Relaxed surfaces of Ti5Sn3H8 (P4/mmm)

Miller indices refer to the conventional cell with roughly a = 3.1 Å, c = 19.2 Å. A slab's termination, or an adsorbate's site, needn't be the most stable one. Unless it was free, the lattice is the bulk crystal's, which may come from another functional.

A (001) slab (8 H, 3 Sn and 5 Ti atoms), relaxed in r2SCAN with the first 10 atoms held:
16
Lattice="3.0502 0 0 0 3.0502 0 0 0 31.0968" pbc="T T F"
Ti 1.525 1.525 11.713
H 1.525 0 12.861
H 0 1.525 12.861
Ti 0 0 14.016
H 1.525 0 15.171
H 0 1.525 15.171
Ti 1.525 1.525 16.319
H 1.525 0 17.493
H 0 1.525 17.493
Ti 0 0 18.641
Sn 1.525 1.525 7.245
Ti 0 0 9.408
H 1.525 0 10.539
H 0 1.525 10.539
Sn 1.525 1.525 20.637
Sn 1.525 1.525 23.539

A (103) slab (32 H, 12 Sn and 20 Ti atoms), relaxed in r2SCAN with the first 24 atoms held:
64
Lattice="3.0502 0 0 0 21.5052 0 0 0 25.5888" pbc="T T F"
H 1.525 16.567 10.923
Ti 1.525 20.345 11.014
H 0 13.816 11.315
Sn 1.525 6.859 11.414
Ti 0 17.612 11.414
H 0 21.407 11.514
Ti 1.525 14.878 11.814
H 1.525 18.657 11.906
Ti 0 12.128 12.207
H 0 15.918 12.303
Sn 1.525 9.632 12.718
H 1.525 13.167 12.695
Sn 1.525 2.788 12.871
H 1.525 20.758 12.894
H 0 18.008 13.286
Ti 0 0.292 13.382
H 1.525 15.269 13.683
Ti 1.525 19.047 13.774
H 0 12.518 14.075
Sn 1.525 5.561 14.175
Ti 0 16.314 14.175
H 0 20.109 14.274
Ti 1.525 13.581 14.575
H 1.525 17.359 14.666
H 1.525 1.68 7.257
Sn 1.525 5.169 7.36
H 0 20.527 7.56
H 1.525 17.871 7.915
Ti 0 2.7 7.967
Ti 1.525 0.013 8.301
H 0 15.216 8.347
Ti 0 18.878 8.64
Sn 1.525 8.128 8.712
H 0 1.042 8.775
Ti 1.525 16.242 9.031
H 1.525 19.871 9.136
Ti 0 13.602 9.489
H 0 17.23 9.517
Sn 1.525 11.157 9.695
H 1.525 14.575 9.906
H 1.525 0.505 10.125
Sn 1.525 4.044 10.134
H 0 19.28 10.49
Ti 0 1.569 10.638
Ti 0 10.85 14.951
H 0 14.645 15.099
Sn 1.525 8.376 15.454
H 1.525 11.915 15.464
H 1.525 19.35 15.683
Sn 1.525 1.263 15.894
H 0 16.695 16.072
Ti 0 20.323 16.1
H 1.525 14.055 16.453
Ti 1.525 17.683 16.558
H 0 11.378 16.814
Sn 1.525 4.292 16.877
Ti 0 15.047 16.948
H 0 18.71 17.242
Ti 1.525 12.407 17.288
Ti 0 9.72 17.622
H 1.525 16.055 17.674
H 0 13.398 18.029
Sn 1.525 7.251 18.229
H 1.525 10.74 18.331

A (101) slab (32 H, 12 Sn and 20 Ti atoms), relaxed in r2SCAN:
64
Lattice="3.0502 0 0 0 19.6988 0 0 0 26.3961" pbc="T T F"
H 0 0.882 7.31
H 0 3.138 7.717
Ti 1.525 1.966 7.904
H 1.525 15.87 7.92
Sn 1.525 6.287 8.24
Ti 0 14.754 8.241
H 1.525 18.191 8.312
Sn 1.525 9.339 8.708
Sn 1.525 12.439 8.843
Ti 0 19.28 8.76
H 1.525 0.614 9.055
H 1.525 3.027 9.381
Ti 0 4.13 9.415
H 0 15.72 9.731
Ti 1.525 16.805 9.669
H 0 17.89 9.986
H 0 0.445 10.447
Ti 1.525 1.612 10.68
H 0 2.822 10.847
Ti 0 14.187 10.882
H 1.525 15.376 11.096
Sn 1.525 5.848 11.294
H 1.525 17.603 11.462
Sn 1.525 8.883 11.634
Ti 0 18.746 11.72
H 1.525 0.185 11.925
Sn 1.525 11.907 11.98
H 1.525 2.551 12.35
Ti 0 3.664 12.552
H 0 15.099 12.568
Ti 1.525 16.231 12.785
H 0 17.359 12.995
H 0 19.677 13.401
Ti 1.525 1.107 13.611
H 0 2.238 13.828
Ti 0 13.673 13.844
H 1.525 14.786 14.046
Sn 1.525 5.431 14.417
H 1.525 17.153 14.471
Ti 0 18.29 14.676
Sn 1.525 8.455 14.762
H 1.525 19.433 14.934
Sn 1.525 11.489 15.102
H 1.525 1.961 15.3
Ti 0 3.15 15.515
H 0 14.515 15.549
Ti 1.525 15.725 15.716
H 0 16.892 15.949
H 0 19.147 16.411
Ti 1.525 0.532 16.727
H 0 1.618 16.665
Ti 0 13.208 16.981
H 1.525 14.31 17.015
H 1.525 16.723 17.341
Sn 1.525 4.898 17.553
Ti 0 17.756 17.636
Sn 1.525 7.998 17.688
H 1.525 18.845 18.084
Ti 0 2.583 18.155
Sn 1.525 11.051 18.156
H 1.525 1.467 18.476
Ti 1.525 15.372 18.492
H 0 14.199 18.679
H 0 16.455 19.086

A (102) slab (32 H, 12 Sn and 20 Ti atoms), relaxed in r2SCAN with the first 24 atoms held:
64
Lattice="3.0502 0 0 0 20.395 0 0 0 26.2724" pbc="T T F"
Ti 0 1.676 11.229
Sn 1.525 7.004 11.301
Ti 0 12.332 11.372
H 0 18.304 11.646
H 1.525 13.428 11.716
Ti 1.525 19.399 11.989
Sn 1.525 9.928 12.217
H 0 0.124 12.341
H 1.525 15.644 12.41
Ti 0 16.746 12.756
H 1.525 17.847 13.101
H 0 12.972 13.171
Sn 1.525 3.168 13.295
Ti 1.525 14.092 13.522
H 1.525 20.063 13.796
H 0 15.187 13.866
Ti 0 0.764 14.139
Sn 1.525 6.092 14.211
Ti 0 11.42 14.283
H 1.525 12.515 14.626
H 0 17.391 14.557
Ti 1.525 18.487 14.9
Sn 1.525 9.016 15.128
H 0 19.607 15.251
H 0 14.736 7.263
Sn 1.525 4.816 7.494
H 1.525 1.391 7.848
Ti 1.525 15.766 7.941
H 0 16.943 7.915
Ti 0 2.486 8.419
Sn 1.525 7.844 8.444
H 0 19.281 8.547
Ti 0 13.278 8.592
H 1.525 14.261 8.907
Sn 1.525 10.914 9.089
Ti 1.525 20.307 9.116
H 0 0.972 9.458
H 1.525 16.616 9.539
Ti 0 17.735 9.725
H 1.525 18.769 10.159
H 0 13.903 10.336
Sn 1.525 4.068 10.412
Ti 1.525 15.04 10.653
H 1.525 0.56 10.884
H 0 16.17 10.958
H 1.525 14.692 15.317
Ti 0 15.823 15.641
H 1.525 16.972 16.019
H 0 12.08 16.103
Sn 1.525 2.098 16.47
Ti 1.525 13.148 16.534
H 0 14.25 16.744
H 1.525 19.134 16.705
Ti 0 20.129 17.018
Sn 1.525 5.185 17.052
Ti 0 10.532 17.123
H 0 16.641 17.378
H 1.525 11.574 17.655
Ti 1.525 17.64 17.795
Sn 1.525 8.201 18.032
H 1.525 13.943 18.349
Ti 0 15.139 18.329
H 0 18.73 18.389
H 1.525 16.142 19.073

A (203) slab (56 H, 21 Sn and 35 Ti atoms), relaxed in r2SCAN with the first 44 atoms held:
112
Lattice="3.0502 0 0 0 39.9837 0 0 0 25.0925" pbc="T T F"
Ti 1.525 1.195 10.582
H 0 15.211 10.744
H 1.525 35.203 10.744
Sn 1.525 28.766 10.797
H 0 2.338 10.851
H 1.525 22.329 10.851
Ti 1.525 16.354 11.013
Ti 0 23.447 11.113
H 0 17.472 11.275
H 1.525 37.463 11.275
Sn 1.525 31.749 11.499
Ti 0 38.588 11.54
Sn 1.525 5.442 11.581
H 0 19.72 11.804
H 1.525 39.712 11.804
Ti 0 13.744 11.966
Ti 1.525 20.838 12.067
H 1.525 14.862 12.229
H 0 34.854 12.229
H 1.525 1.989 12.335
Sn 1.525 8.425 12.282
H 0 21.98 12.335
Ti 1.525 35.997 12.497
Ti 0 3.106 12.598
H 1.525 17.123 12.76
H 0 37.114 12.76
Sn 1.525 11.408 12.983
Ti 0 18.247 13.024
Sn 1.525 25.085 13.065
H 1.525 19.371 13.289
H 0 39.363 13.289
Ti 0 33.387 13.45
Ti 1.525 0.497 13.551
H 0 14.513 13.713
H 1.525 34.505 13.713
H 0 1.639 13.82
H 1.525 21.631 13.82
Sn 1.525 28.068 13.767
Ti 1.525 15.656 13.982
Ti 0 22.749 14.083
H 0 16.774 14.245
H 1.525 36.765 14.245
Sn 1.525 31.051 14.468
Ti 0 37.889 14.509
H 0 0.676 7.217
H 1.525 35.935 7.604
H 0 15.82 7.65
H 1.525 22.846 7.691
H 0 2.925 7.788
Ti 1.525 1.727 7.877
Sn 1.525 29.617 7.937
Ti 0 34.823 7.878
H 1.525 38.191 8.122
H 0 18.06 8.181
Ti 1.525 16.889 8.274
Ti 0 23.844 8.43
Sn 1.525 32.494 8.352
Sn 1.525 6.085 8.614
H 0 20.394 8.614
Ti 0 39.263 8.59
H 1.525 0.29 8.918
Ti 0 14.455 9.07
Ti 1.525 21.477 9.113
H 1.525 15.45 9.329
H 1.525 2.713 9.412
Sn 1.525 9.101 9.424
H 0 35.66 9.442
Ti 1.525 36.749 9.424
H 0 22.451 9.509
Ti 0 3.804 9.568
Sn 1.525 12.161 9.798
H 1.525 17.847 9.812
H 0 37.827 9.772
Ti 0 18.979 9.936
Sn 1.525 25.784 9.888
H 0 0.038 10.318
H 1.525 20.043 10.298
Ti 0 34.058 10.505
Sn 1.525 4.654 14.673
H 0 19.001 14.799
H 1.525 39.051 14.786
Ti 0 13.056 14.989
H 0 21.164 15.148
Sn 1.525 7.749 15.174
H 1.525 14.143 15.158
Ti 1.525 20.076 15.153
H 0 34.186 15.211
H 1.525 1.243 15.32
Ti 0 2.267 15.649
H 1.525 16.553 15.648
Ti 1.525 35.277 15.565
H 0 36.387 15.703
Sn 1.525 10.78 15.961
Ti 0 17.562 15.98
Sn 1.525 24.398 16.197
H 0 38.794 16.177
Ti 0 32.725 16.344
H 1.525 18.638 16.453
Ti 1.525 39.808 16.528
Ti 1.525 15.125 16.698
Ti 0 22.048 16.688
Sn 1.525 27.457 16.665
H 0 13.93 16.775
H 1.525 33.8 16.797
H 1.525 20.916 16.95
H 0 0.893 17.005
Ti 0 37.367 17.234
H 1.525 36.181 17.327
H 0 16.175 17.358
Sn 1.525 30.512 17.468
Sn 1.525 3.904 17.588
H 1.525 38.416 17.906

A (203) slab (56 H, 21 Sn and 35 Ti atoms), relaxed in r2SCAN with the first 46 atoms held:
112
Lattice="3.0502 0 0 0 39.9837 0 0 0 26.1525" pbc="T T F"
Sn 1.525 31.051 11.074
Ti 0 37.889 11.115
Sn 1.525 4.744 11.156
H 0 19.022 11.379
H 1.525 39.014 11.379
Ti 0 13.046 11.541
Ti 1.525 20.139 11.642
H 1.525 14.164 11.804
H 0 34.156 11.804
H 1.525 1.29 11.911
Sn 1.525 7.727 11.857
H 0 21.282 11.911
Ti 1.525 35.299 12.073
Ti 0 2.408 12.173
H 1.525 16.424 12.335
H 0 36.416 12.335
Sn 1.525 10.71 12.559
Ti 0 17.549 12.6
Sn 1.525 24.387 12.641
H 1.525 18.673 12.864
H 0 38.665 12.864
Ti 0 32.689 13.026
Ti 1.525 39.782 13.127
H 0 13.815 13.289
Sn 1.525 27.37 13.342
H 1.525 33.807 13.289
H 0 0.941 13.395
H 1.525 20.933 13.395
Ti 1.525 14.958 13.557
Ti 0 22.051 13.658
H 0 16.075 13.82
H 1.525 36.067 13.82
Sn 1.525 30.353 14.043
Sn 1.525 4.046 14.125
Ti 0 37.191 14.084
H 0 18.324 14.349
H 1.525 38.315 14.349
Ti 0 12.348 14.51
Ti 1.525 19.441 14.611
Sn 1.525 7.029 14.827
H 1.525 13.466 14.773
H 0 33.458 14.773
H 1.525 0.592 14.88
H 0 20.584 14.88
Ti 1.525 34.6 15.042
Ti 0 1.71 15.143
H 0 15.12 7.266
H 0 17.375 7.77
Ti 1.525 16.191 7.876
Sn 1.525 5.235 8.187
H 0 19.788 8.304
Ti 0 13.762 8.695
H 1.525 1.846 8.832
H 0 34.727 8.771
Sn 1.525 8.341 8.948
H 1.525 14.763 8.949
Ti 1.525 20.793 8.939
H 0 21.98 8.856
Ti 0 2.987 9.309
H 0 36.985 9.308
Sn 1.525 11.446 9.369
H 1.525 17.152 9.405
Ti 1.525 35.807 9.383
Ti 0 18.272 9.528
Sn 1.525 25.044 9.67
H 0 39.361 9.772
H 1.525 19.297 9.927
Ti 1.525 0.468 10.213
Ti 0 33.328 10.184
H 0 14.524 10.386
H 1.525 34.338 10.407
H 0 1.558 10.462
H 1.525 21.688 10.511
Sn 1.525 28.03 10.48
Ti 1.525 15.676 10.629
Ti 0 22.769 10.65
H 0 16.822 10.86
H 1.525 36.799 10.906
H 0 35.663 15.208
H 1.525 15.698 15.299
Sn 1.525 10.015 15.499
Ti 0 16.849 15.543
H 1.525 18.019 15.842
H 0 38.028 15.793
Sn 1.525 23.58 15.866
Ti 0 32.023 15.907
H 0 0.15 16.219
Sn 1.525 26.681 16.218
Ti 1.525 39.064 16.189
H 0 13.168 16.262
H 1.525 33.096 16.313
H 1.525 20.231 16.364
Ti 1.525 14.255 16.623
Ti 0 21.254 16.59
H 0 15.367 16.761
H 1.525 35.369 16.85
Ti 0 36.532 16.778
Sn 1.525 29.769 17.011
H 0 17.795 17.214
Sn 1.525 3.374 17.269
Ti 0 11.701 17.381
H 1.525 37.534 17.402
Ti 1.525 18.819 17.564
Sn 1.525 6.433 17.735
Ti 0 1.032 17.756
H 1.525 12.77 17.849
H 1.525 39.864 17.99
H 0 19.956 18.066
Ti 0 16.371 18.278
H 1.525 15.178 18.378
Sn 1.525 9.478 18.491
H 1.525 17.424 18.952

A (201) slab (56 H, 21 Sn and 35 Ti atoms), relaxed in r2SCAN with the first 40 atoms held:
112
Lattice="3.0502 0 0 0 39.0418 0 0 0 25.3432" pbc="T T F"
Ti 1.525 1.938 10.661
H 0 3.109 10.753
H 1.525 22.63 10.753
Ti 0 23.774 10.842
Sn 1.525 6.288 11.002
Sn 1.525 9.343 11.241
Sn 1.525 12.398 11.481
Ti 0 33.954 11.64
H 0 15.578 11.73
H 1.525 35.099 11.73
Ti 1.525 16.748 11.822
H 0 17.893 11.911
H 1.525 37.414 11.911
Ti 0 38.565 12.002
H 1.525 0.675 12.092
H 0 20.196 12.092
Ti 1.525 21.34 12.181
H 1.525 2.99 12.273
H 0 22.511 12.273
Ti 0 4.134 12.363
Sn 1.525 25.69 12.522
Sn 1.525 28.745 12.762
Sn 1.525 31.8 13.001
Ti 0 14.314 13.161
H 1.525 15.459 13.25
H 0 34.98 13.25
Ti 1.525 36.15 13.342
H 1.525 17.774 13.432
H 0 37.295 13.432
Ti 0 18.925 13.522
H 0 0.555 13.612
H 1.525 20.076 13.612
Ti 1.525 1.7 13.702
H 0 2.871 13.794
H 1.525 22.391 13.794
Ti 0 23.536 13.883
Sn 1.525 6.05 14.043
Sn 1.525 9.105 14.282
Sn 1.525 12.16 14.522
Ti 0 33.716 14.681
H 1.525 18.048 7.232
H 0 0.925 7.4
H 1.525 20.349 7.448
H 1.525 22.827 7.537
H 0 3.231 7.639
Ti 0 19.189 7.724
Ti 1.525 2.063 7.897
Sn 1.525 6.455 7.963
Ti 0 23.848 8.131
Sn 1.525 9.554 8.28
Sn 1.525 12.674 8.461
H 0 15.769 8.509
H 1.525 35.334 8.522
H 1.525 37.66 8.668
Ti 1.525 16.913 8.829
H 0 17.972 9.013
Ti 1.525 21.54 9.033
Ti 0 34.264 8.954
Ti 0 38.794 8.968
H 1.525 0.802 9.144
H 0 20.404 9.069
H 1.525 3.259 9.274
Ti 0 4.364 9.277
Sn 1.525 25.936 9.314
H 0 22.571 9.361
Sn 1.525 32.031 9.819
Sn 1.525 28.964 9.854
Ti 0 14.58 10.053
H 1.525 15.673 10.219
Ti 1.525 36.437 10.176
H 0 35.361 10.35
H 1.525 17.968 10.399
H 0 37.553 10.357
Ti 0 19.16 10.511
H 0 0.753 10.57
H 1.525 20.335 10.572
H 0 15.293 14.763
Ti 1.525 16.498 14.82
H 1.525 34.916 14.768
H 0 17.677 14.933
H 1.525 37.199 14.969
H 1.525 0.377 15.083
H 1.525 2.837 15.245
H 0 19.94 15.158
H 0 22.129 15.174
Ti 0 38.306 15.158
Ti 1.525 21.055 15.345
Ti 0 3.91 15.44
Sn 1.525 25.473 15.711
Sn 1.525 28.558 15.679
H 0 34.95 16.111
Ti 0 14.074 16.249
H 1.525 15.181 16.225
H 1.525 17.632 16.347
Sn 1.525 31.609 16.266
Ti 1.525 35.97 16.364
Ti 1.525 1.517 16.473
Ti 0 18.684 16.531
Ti 0 23.23 16.568
H 0 37.112 16.681
H 0 0.385 16.761
H 1.525 19.818 16.843
H 0 2.62 16.915
H 1.525 22.156 16.998
Sn 1.525 5.778 17.07
Sn 1.525 8.888 17.248
Ti 0 33.751 17.397
Sn 1.525 11.987 17.563
Ti 1.525 16.373 17.598
H 0 15.211 17.873
H 1.525 34.839 17.981
H 0 17.51 18.093

A (201) slab (56 H, 21 Sn and 35 Ti atoms), relaxed in r2SCAN with the first 41 atoms held:
112
Lattice="3.0502 0 0 0 39.0418 0 0 0 25.3432" pbc="T T F"
Ti 0 38.565 10.663
H 1.525 0.675 10.753
H 0 20.196 10.753
Ti 1.525 21.34 10.842
H 1.525 2.99 10.934
H 0 22.511 10.934
Ti 0 4.134 11.024
Sn 1.525 25.69 11.183
Sn 1.525 28.745 11.423
Sn 1.525 31.8 11.662
Ti 0 14.314 11.822
H 1.525 15.459 11.911
H 0 34.98 11.911
Ti 1.525 36.15 12.003
H 1.525 17.774 12.093
H 0 37.295 12.093
Ti 0 18.925 12.183
H 0 0.555 12.273
H 1.525 20.076 12.273
Ti 1.525 1.7 12.363
H 0 2.871 12.455
H 1.525 22.391 12.455
Ti 0 23.536 12.544
Sn 1.525 6.05 12.704
Sn 1.525 9.105 12.943
Sn 1.525 12.16 13.183
Ti 0 33.716 13.342
H 0 15.34 13.432
H 1.525 34.861 13.432
Ti 1.525 16.51 13.524
H 0 17.655 13.613
H 1.525 37.176 13.613
Ti 0 38.327 13.703
H 1.525 0.436 13.794
H 0 19.957 13.794
Ti 1.525 21.102 13.883
H 1.525 2.751 13.975
H 0 22.272 13.975
Ti 0 3.896 14.065
Sn 1.525 25.452 14.224
Sn 1.525 28.507 14.464
H 0 15.717 7.258
H 0 18.023 7.431
H 1.525 37.451 7.4
H 1.525 0.716 7.619
H 0 20.492 7.59
H 1.525 3.201 7.723
Ti 1.525 16.865 7.709
H 0 22.744 7.807
Ti 0 38.594 7.889
Ti 1.525 21.584 8.067
Sn 1.525 25.886 8.148
Ti 0 4.224 8.321
Sn 1.525 28.98 8.465
Sn 1.525 32.089 8.635
H 0 35.167 8.693
Ti 0 14.604 8.883
H 1.525 15.628 8.995
Ti 0 19.177 9.031
Ti 1.525 36.314 8.998
H 1.525 18.045 9.079
H 0 0.77 9.233
Ti 1.525 1.904 9.21
H 0 37.374 9.175
H 1.525 20.252 9.269
H 0 2.935 9.539
Sn 1.525 6.318 9.504
H 1.525 22.696 9.489
Ti 0 23.789 9.466
Sn 1.525 12.444 9.949
Sn 1.525 9.356 10.036
Ti 0 33.978 10.248
H 0 15.597 10.45
H 1.525 35.075 10.396
Ti 1.525 16.777 10.518
H 0 17.945 10.566
H 1.525 37.365 10.57
Sn 1.525 31.543 14.675
Ti 0 14.054 14.806
H 1.525 15.252 14.922
H 0 34.754 14.95
H 1.525 17.558 15.141
Ti 1.525 35.872 15.133
H 0 36.976 15.064
H 0 0.349 15.28
Ti 0 18.663 15.336
H 1.525 19.779 15.268
H 0 2.509 15.358
H 1.525 22.237 15.43
Ti 1.525 1.446 15.508
Ti 0 23.311 15.626
Sn 1.525 5.839 15.89
Sn 1.525 8.92 15.858
H 0 15.286 16.25
Ti 0 33.476 16.271
Sn 1.525 11.96 16.423
Ti 1.525 16.309 16.515
Ti 0 38.062 16.49
H 1.525 34.587 16.562
Ti 1.525 20.919 16.66
Ti 0 3.603 16.752
H 0 17.45 16.845
H 1.525 36.926 16.772
H 1.525 0.113 16.933
H 0 19.783 16.946
H 0 22.024 17.102
H 1.525 2.507 17.169
Sn 1.525 25.211 17.238
Sn 1.525 28.331 17.435
Ti 0 14.095 17.546
Sn 1.525 31.46 17.71
H 1.525 15.179 18.13

A (201) slab (56 H, 21 Sn and 35 Ti atoms), relaxed in r2SCAN with the first 43 atoms held:
112
Lattice="3.0502 0 0 0 39.0418 0 0 0 25.1837" pbc="T T F"
H 1.525 18.012 10.662
H 0 37.533 10.662
H 0 0.794 10.842
Ti 0 19.163 10.752
H 1.525 20.315 10.842
Ti 1.525 1.938 10.932
H 0 3.109 11.024
H 1.525 22.63 11.024
Ti 0 23.774 11.114
Sn 1.525 6.288 11.273
Sn 1.525 9.343 11.512
Sn 1.525 12.398 11.752
Ti 0 33.954 11.911
H 0 15.578 12.001
H 1.525 35.099 12.001
Ti 1.525 16.748 12.093
H 0 17.893 12.182
H 1.525 37.414 12.182
Ti 0 38.565 12.273
H 1.525 0.675 12.363
H 0 20.196 12.363
H 1.525 2.99 12.544
Ti 1.525 21.34 12.453
H 0 22.511 12.544
Ti 0 4.134 12.634
Sn 1.525 25.69 12.794
Sn 1.525 28.745 13.033
Sn 1.525 31.8 13.272
Ti 0 14.314 13.432
H 1.525 15.459 13.522
H 0 34.98 13.522
Ti 1.525 36.15 13.613
H 1.525 17.774 13.703
H 0 37.295 13.703
Ti 0 18.925 13.793
H 0 0.555 13.883
H 1.525 20.076 13.883
Ti 1.525 1.7 13.973
H 0 2.871 14.065
H 1.525 22.391 14.065
Ti 0 23.536 14.154
Sn 1.525 6.05 14.314
Sn 1.525 9.105 14.553
H 1.525 15.929 7.299
H 0 35.358 7.339
H 1.525 18.296 7.519
H 0 37.659 7.523
H 0 1.076 7.687
Ti 0 14.842 7.718
H 1.525 20.525 7.678
H 1.525 22.92 7.839
Ti 1.525 36.503 7.792
H 0 3.328 7.9
Ti 0 19.383 7.955
Ti 1.525 2.169 8.16
Sn 1.525 6.465 8.225
Ti 0 23.939 8.421
Sn 1.525 12.604 8.524
Sn 1.525 9.55 8.573
Ti 1.525 16.982 8.964
Ti 0 34.249 8.966
H 0 15.916 9.124
H 1.525 35.273 9.082
Ti 0 38.805 9.131
H 0 18.079 9.186
H 1.525 37.671 9.173
Ti 1.525 21.594 9.304
H 1.525 0.839 9.365
H 0 20.48 9.372
H 1.525 3.288 9.576
Ti 0 4.383 9.553
H 0 22.624 9.609
Sn 1.525 25.999 9.642
Sn 1.525 32.093 10.018
Sn 1.525 29.029 10.114
Ti 0 14.516 10.421
H 1.525 15.722 10.503
H 0 35.228 10.539
Ti 1.525 36.409 10.619
Sn 1.525 12.14 14.75
Ti 0 33.703 14.994
H 1.525 34.794 14.965
H 0 15.339 15.05
Ti 1.525 16.462 15.23
H 0 17.569 15.156
H 1.525 37.245 15.179
H 1.525 0.389 15.359
H 0 19.983 15.374
H 0 22.146 15.449
Ti 0 38.325 15.411
H 1.525 2.843 15.516
Ti 1.525 21.081 15.597
Ti 0 3.918 15.717
Sn 1.525 28.54 15.948
Sn 1.525 25.471 15.985
Sn 1.525 31.615 16.316
Ti 0 14.055 16.373
Ti 1.525 35.916 16.382
Ti 0 18.656 16.585
H 0 34.758 16.645
Ti 1.525 1.529 16.748
H 1.525 15.171 16.656
Ti 0 23.238 16.844
H 0 37.003 16.848
H 1.525 17.518 16.869
H 0 0.379 17.031
H 1.525 19.748 17.025
H 0 2.631 17.193
Sn 1.525 5.815 17.33
H 1.525 22.143 17.261
Sn 1.525 8.932 17.535
Sn 1.525 12.048 17.81

A (100) slab (32 H, 12 Sn and 20 Ti atoms), relaxed in r2SCAN with the first 32 atoms held:
64
Lattice="3.0502 0 0 0 19.4612 0 0 0 25.3758" pbc="T T F"
H 0 1.155 10.4
Ti 1.525 2.303 10.4
H 0 3.477 10.4
Sn 1.525 6.666 10.4
Sn 1.525 9.731 10.4
Sn 1.525 12.795 10.4
H 0 15.984 10.4
Ti 1.525 17.158 10.4
H 0 18.307 10.4
Ti 0 0 11.925
H 1.525 1.155 11.925
H 1.525 3.477 11.925
Ti 0 4.625 11.925
Ti 0 14.836 11.925
H 1.525 15.984 11.925
H 1.525 18.307 11.925
H 0 1.155 13.45
Ti 1.525 2.303 13.45
H 0 3.477 13.45
Sn 1.525 6.666 13.45
Sn 1.525 9.731 13.45
Sn 1.525 12.795 13.45
H 0 15.984 13.45
Ti 1.525 17.158 13.45
H 0 18.307 13.45
Ti 0 0 14.976
H 1.525 1.155 14.976
H 1.525 3.477 14.976
Ti 0 4.625 14.976
Ti 0 14.836 14.976
H 1.525 15.984 14.976
H 1.525 18.307 14.976
H 0 1.216 7.25
H 0 18.245 7.25
H 0 3.47 7.268
Sn 1.525 6.629 7.342
Sn 1.525 12.832 7.342
H 0 15.992 7.268
Sn 1.525 9.731 7.407
Ti 1.525 2.339 7.631
Ti 1.525 17.122 7.631
Ti 0 0 8.775
Ti 0 4.651 8.83
Ti 0 14.81 8.83
H 1.525 1.094 8.923
H 1.525 18.367 8.923
H 1.525 3.566 8.954
H 1.525 15.895 8.954
H 0 3.347 16.373
Sn 1.525 9.731 16.38
H 0 16.114 16.373
H 0 1.202 16.45
H 0 18.26 16.45
Ti 1.525 2.303 16.601
Ti 1.525 17.158 16.601
Sn 1.525 6.687 16.681
Sn 1.525 12.774 16.681
Ti 0 4.533 17.686
Ti 0 14.928 17.686
Ti 0 0 17.778
H 1.525 1.113 18.139
H 1.525 18.348 18.139
H 1.525 3.478 18.179
H 1.525 15.983 18.179
